Relaxed structures: Ba2IrO6

Films of Ba2IrO6 were cut with (110) or (111) faces. Each has the bulk's composition, and bare surfaces. Indices refer to the conventional cell of the ordered crystal (Fm-3m). The in-plane lattice was held at the bulk's, and all atoms relaxed.

The (111) surface of Ba2IrO6 (Fm-3m), 14.0 Å film, relaxed in r2SCAN:
27
Lattice="5.7776 0 0 -2.8888 5.0036 0 0 0 24.6612" pbc="T T F"
O 2.889 0.119 6.529
O 1.547 2.443 6.529
O 4.231 2.443 6.529
Ba 0 0 6.625
Ir 2.889 1.668 7.538
O 1.576 0.91 8.659
O 4.202 0.91 8.659
O 2.889 3.184 8.659
Ba 0 3.336 8.832
Ba 2.889 1.668 11.117
O 0 1.813 11.254
O -1.319 4.097 11.254
O 1.319 4.097 11.254
Ir 0 3.336 12.331
O -1.319 2.574 13.408
O 1.319 2.574 13.408
O 0 4.858 13.408
Ba 0 0 13.544
Ba 0 3.336 15.829
O 1.313 0.758 16.003
O 4.465 0.758 16.003
O 2.889 3.487 16.003
Ir 0 0 17.124
Ba 2.889 1.668 18.036
O 0 1.549 18.133
O -1.547 4.229 18.133
O 1.547 4.229 18.133

The (111) surface of Ba2IrO6 (Fm-3m), 14.0 Å film, relaxed in PBEsol:
27
Lattice="5.7128 0 0 -2.8564 4.9474 0 0 0 24.6612" pbc="T T F"
O 2.856 0.098 6.581
O 1.513 2.425 6.581
O 4.2 2.425 6.581
Ba 0 0 6.696
Ir 2.856 1.649 7.591
O 1.542 0.891 8.713
O 4.17 0.891 8.713
O 2.856 3.166 8.713
Ba 0 3.298 8.869
Ba 2.856 1.649 11.129
O 0 1.775 11.252
O -1.32 4.06 11.252
O 1.32 4.06 11.252
Ir 0 3.298 12.331
O -1.32 2.536 13.409
O 1.32 2.536 13.409
O 0 4.822 13.409
Ba 0 0 13.533
Ba 0 3.298 15.793
O 1.314 0.759 15.948
O 4.399 0.759 15.948
O 2.856 3.43 15.948
Ir 0 0 17.07
Ba 2.856 1.649 17.966
O 0 1.551 18.08
O -1.513 4.172 18.08
O 1.513 4.172 18.08
